Relaxed structures from a DFT study of these cases:
- MoO2Cl2 adsorbed on a full inhibitor layer of butylamine (bound by BuNH2 + OH* → C4H10N* + H2O; 3.6 per nm²) on amorphous Al2O3 with 7.2 OH per nm²
- the reaction O-H* + MoO2Cl2 → O-MoO2Cl* + HCl at a full inhibitor layer of butylamine (bound by BuNH2 + OH* → C4H10N* + H2O; 3.6 per nm²) on amorphous Al2O3 with 7.2 OH per nm²
- the reaction [C4H10N]* + MoO2Cl2 → Cl* + [C4H10N]MoO2Cl at a full inhibitor layer of butylamine (bound by BuNH2 + OH* → C4H10N* + H2O; 3.6 per nm²) on amorphous Al2O3 with 7.2 OH per nm²
- MoO2Cl2 adsorbed on a full inhibitor layer of butylamine (bound by BuNH2 + OH* → C4H10N* + H2O; 3.6 per nm²), less one molecule per cell, on amorphous Al2O3 with 7.2 OH per nm²
- the reaction O-H* + MoO2Cl2 → O-MoO2Cl* + HCl at a full inhibitor layer of butylamine (bound by BuNH2 + OH* → C4H10N* + H2O; 3.6 per nm²), less one molecule per cell, on amorphous Al2O3 with 7.2 OH per nm²
- the reaction [C4H10N]* + MoO2Cl2 → Cl* + [C4H10N]MoO2Cl* at a full inhibitor layer of butylamine (bound by BuNH2 + OH* → C4H10N* + H2O; 3.6 per nm²), less one molecule per cell, on amorphous Al2O3 with 7.2 OH per nm²

They can include metastable forms and reference structures, such as a clean host or a free molecule. Learned potentials proposed many of the starting structures, and made any amorphous part.

A slab (Al36C12Cl2H41MoN3O60), relaxed in r2SCAN+rVV10 with the first 52 atoms held:
155
Lattice="10.3634 0 0 -0.0736 10.699 0 0 0 27.5" pbc="T T F"
H 0.559 4.656 6
H 9.607 0.713 6.199
H 5.632 10.403 6.731
O 0.467 5.129 6.829
O 9.748 10.666 6.761
H 9.216 6.821 7.071
O 5.081 10.394 7.52
H 5.85 3.325 7.611
H 1.074 0.032 7.696
O 8.667 6.339 7.703
O 9.895 2.857 7.856
O 7.309 9.059 7.923
O 7.394 1.112 8.008
O 5.21 2.731 8.013
O 2.407 3.369 8.13
Al 9.449 4.684 8.081
Al 1.776 5.05 8.104
O 2.843 6.349 8.106
Al 8.641 10.293 8.097
O 1.708 0.529 8.281
Al 1.059 2.227 8.485
Al 5.694 1.061 8.626
O 7.882 4.029 8.639
O 9.609 8.793 8.656
Al 8.473 2.212 8.85
Al 5.698 9.097 8.78
Al 8.071 7.672 8.858
O 3.776 9.044 9.201
Al 3.864 3.176 9.336
O 0.419 4.942 9.326
O 9.387 0.712 9.424
Al 3.141 7.388 9.432
O 4.031 1.361 9.509
O 6.329 7.542 9.528
Al 2.936 10.63 9.5
O 5.972 10.427 9.972
Al 6.879 4.149 10.114
O 0.801 2.328 10.245
O 5.134 4.168 10.174
Al 10.305 8.272 10.16
O 1.593 7.613 10.329
O 9.011 7.104 10.36
O 7.605 2.534 10.503
O 2.728 4.054 10.619
Al 0.226 0.58 10.739
O 4.096 6.629 10.674
Al 0.954 4.024 10.781
O 1.936 10.629 10.955
O 7.274 5.504 11.122
Al 5.875 6.843 11.183
O 9.971 9.604 11.252
Al 4.009 4.947 11.604
Al 8.872 5.937 11.702
Al 5.95 10.166 11.677
O 10.095 4.599 11.946
Al 8.09 1.781 12.047
Al 1.959 7.215 12.091
O 9.829 1.358 12.189
O 6.344 8.424 12.156
O 7.267 0.332 12.47
O 5.264 5.942 12.592
Al 2.587 10.383 12.642
O 4.458 10.604 12.579
O 2.528 5.661 12.724
O 4.585 3.546 12.768
O 0.27 7.519 12.812
O 2.793 8.541 12.864
Al 10.061 9.212 12.928
O 2.327 1.451 13.237
O 7.638 2.989 13.222
O 8.654 5.975 13.483
O 0.945 10.234 13.526
Al 0.498 1.265 13.647
Al 3.548 2.542 13.724
Al 6.046 3.258 13.84
Al 9.795 4.448 13.798
Al 7.029 8.552 13.795
O 8.732 9.011 14.085
Al 5.014 0.064 14.33
O 0.223 2.917 14.323
Al 5.234 6.163 14.274
O 5.002 1.845 14.545
O 0.625 5.51 14.577
Al 2.372 5.464 14.619
Al 10.278 7.112 14.664
O 6.588 7.163 14.748
Al 2.852 8.364 14.662
H 1.694 3.349 14.769
O 2.656 3.671 14.762
O 6.45 9.942 14.774
O 9.591 0.83 14.916
O 6.09 4.715 14.9
O 3.684 6.723 14.873
Al 7.717 5.682 15.034
O 3.664 9.834 15.028
Al 8.068 10.591 15.233
O 8.699 4.212 15.3
O 1.287 7.995 15.353
Al 9.109 2.511 15.493
O 7.52 1.601 15.781
N 8.943 6.82 16.059
H 0.348 0.138 16.216
H 2.603 0.551 16.19
H 8.52 7.716 16.295
H 6.803 1.809 16.384
H 0.978 9.438 16.64
N 2.192 5.441 16.701
H 1.488 4.732 16.886
H 1.741 6.331 16.907
O 8.433 9.904 16.884
N 0.793 10.398 16.992
H 5.002 0.041 17.111
H 4.157 4.768 17.082
H 9.852 5.262 17.116
C 2.157 0.43 17.18
C 9.407 6.23 17.339
H 7.609 9.698 17.343
H 4.123 2.331 17.441
H 4.234 7.193 17.447
H 1.919 1.406 17.596
Cl 9.898 2.435 17.585
C 3.337 5.248 17.627
H 7.469 5.447 17.743
H 3.113 9.335 17.728
H 10.157 6.874 17.805
C 4.523 0.284 18.067
C 3.046 10.372 18.072
C 3.801 6.56 18.232
C 4.55 1.792 18.291
C 8.235 6.024 18.287
H 5.574 2.15 18.436
H 3.043 4.563 18.429
H 7.788 7 18.516
H 2.931 7.1 18.63
Mo 9.772 10.43 18.659
H 5.041 10.49 18.84
H 5.635 5.731 18.978
H 5.842 8.244 19.087
O 9.928 8.814 19.087
H 2.657 10.355 19.095
H 3.983 2.068 19.185
H 8.975 4.304 19.333
C 4.816 6.354 19.349
Cl 7.804 0.365 19.553
C 8.563 5.285 19.582
O 0.558 0.523 19.684
C 5.365 7.667 19.884
H 0.124 6.202 20.045
H 7.625 5.091 20.115
H 4.346 5.789 20.161
H 4.567 8.287 20.302
C 9.516 6.025 20.512
H 6.109 7.507 20.666
H 9.116 7.001 20.796
H 9.687 5.449 21.423

A slab (Al36C8ClH31N2O58), relaxed in r2SCAN+rVV10 with the first 52 atoms held:
136
Lattice="10.3634 0 0 -0.0736 10.699 0 0 0 27.5" pbc="T T F"
H 0.559 4.656 6
H 9.607 0.713 6.199
H 5.632 10.403 6.731
O 0.467 5.129 6.829
O 9.748 10.666 6.761
H 9.216 6.821 7.071
O 5.081 10.394 7.52
H 5.85 3.325 7.611
H 1.074 0.032 7.696
O 8.667 6.339 7.703
O 9.895 2.857 7.856
O 7.309 9.059 7.923
O 7.394 1.112 8.008
O 5.21 2.731 8.013
O 2.407 3.369 8.13
Al 9.449 4.684 8.081
Al 1.776 5.05 8.104
O 2.843 6.349 8.106
Al 8.641 10.293 8.097
O 1.708 0.529 8.281
Al 1.059 2.227 8.485
Al 5.694 1.061 8.626
O 7.882 4.029 8.639
O 9.609 8.793 8.656
Al 8.473 2.212 8.85
Al 5.698 9.097 8.78
Al 8.071 7.672 8.858
O 3.776 9.044 9.201
Al 3.864 3.176 9.336
O 0.419 4.942 9.326
O 9.387 0.712 9.424
Al 3.141 7.388 9.432
O 4.031 1.361 9.509
O 6.329 7.542 9.528
Al 2.936 10.63 9.5
O 5.972 10.427 9.972
Al 6.879 4.149 10.114
O 0.801 2.328 10.245
O 5.134 4.168 10.174
Al 10.305 8.272 10.16
O 1.593 7.613 10.329
O 9.011 7.104 10.36
O 7.605 2.534 10.503
O 2.728 4.054 10.619
Al 0.226 0.58 10.739
O 4.096 6.629 10.674
Al 0.954 4.024 10.781
O 1.936 10.629 10.955
O 7.274 5.504 11.122
Al 5.875 6.843 11.183
O 9.971 9.604 11.252
Al 4.009 4.947 11.604
Al 8.891 5.926 11.702
Al 5.944 10.197 11.683
O 10.029 4.509 11.914
Al 8.123 1.807 12.041
Al 1.953 7.203 12.073
O 6.328 8.446 12.157
O 9.844 1.297 12.254
O 7.209 0.432 12.473
O 5.278 5.916 12.581
Al 2.606 10.359 12.641
O 4.451 10.614 12.593
O 4.599 3.514 12.738
O 2.519 5.68 12.725
O 0.184 7.437 12.704
O 2.818 8.528 12.809
Al 10.048 9.157 12.911
O 7.741 3.111 13.174
O 2.352 1.426 13.323
O 8.647 5.904 13.507
O 0.96 10.149 13.518
Al 0.561 1.177 13.697
Al 3.575 2.561 13.768
Al 6.088 3.294 13.752
Al 9.591 4.211 13.755
Al 6.987 8.556 13.804
O 8.688 9.072 14.035
Al 5.263 6.129 14.264
Al 4.987 0.06 14.354
O 0.044 2.721 14.384
O 5.089 1.861 14.548
O 0.536 5.225 14.487
Al 10.212 6.831 14.49
Al 2.914 8.306 14.602
Al 2.262 5.616 14.664
O 6.615 7.136 14.734
O 2.707 3.75 14.757
O 6.427 9.954 14.769
H 1.791 3.422 14.88
O 6.11 4.685 14.881
O 3.766 6.709 14.885
O 1.409 7.521 15.034
O 3.598 9.837 15.02
Al 7.72 5.645 15.094
O 9.895 0.544 15.279
O 8.636 4.137 15.421
Al 8.104 10.411 15.353
O 7.776 1.47 15.804
H 6.872 1.802 15.829
Al 9.272 2.535 15.792
H 0.073 0.006 15.873
N 8.979 6.805 15.994
H 8.583 7.73 16.182
N 2.181 5.405 16.74
O 8.4 9.504 16.809
H 1.619 4.574 16.917
H 4.216 4.929 17.015
H 1.61 6.184 17.05
H 10.018 5.41 17.164
C 9.527 6.375 17.292
H 4.015 7.381 17.258
C 3.393 5.356 17.596
H 10.26 7.114 17.638
H 7.984 9.745 17.635
Cl 10.325 2.582 17.677
H 7.749 5.427 17.965
C 3.76 6.738 18.106
C 8.425 6.214 18.325
H 3.214 4.688 18.445
H 7.844 7.143 18.365
H 5.751 8.629 18.541
H 5.743 6.131 18.649
H 2.885 7.187 18.593
C 4.924 6.707 19.087
C 5.415 8.104 19.441
H 9.521 4.936 19.662
C 8.918 5.848 19.722
H 0.275 7.185 19.862
H 4.617 8.7 19.89
H 4.624 6.173 19.995
H 6.247 8.071 20.147
H 8.052 5.6 20.344
C 9.714 6.961 20.397
H 9.131 7.886 20.443
H 9.986 6.688 21.417

A molecule (C4ClH10MoNO2), relaxed in r2SCAN+rVV10:
19
C4ClH10MoNO2
C 2.587 0.998 0.311
C 1.156 0.64 -0.065
C 0.928 -0.865 -0.106
C -0.482 -1.26 -0.537
N -1.499 -0.8 0.405
H 2.732 2.078 0.338
H 2.844 0.603 1.297
H 3.299 0.583 -0.406
H 0.462 1.095 0.646
H 0.911 1.066 -1.044
H 1.142 -1.303 0.876
H 1.631 -1.329 -0.807
H -0.707 -0.827 -1.514
H -0.555 -2.348 -0.638
H -1.43 -1.244 1.315
Mo -2.988 0.347 0.042
O -4.225 -0.046 1.122
O -3.456 0.094 -1.564
Cl -2.349 2.52 0.328
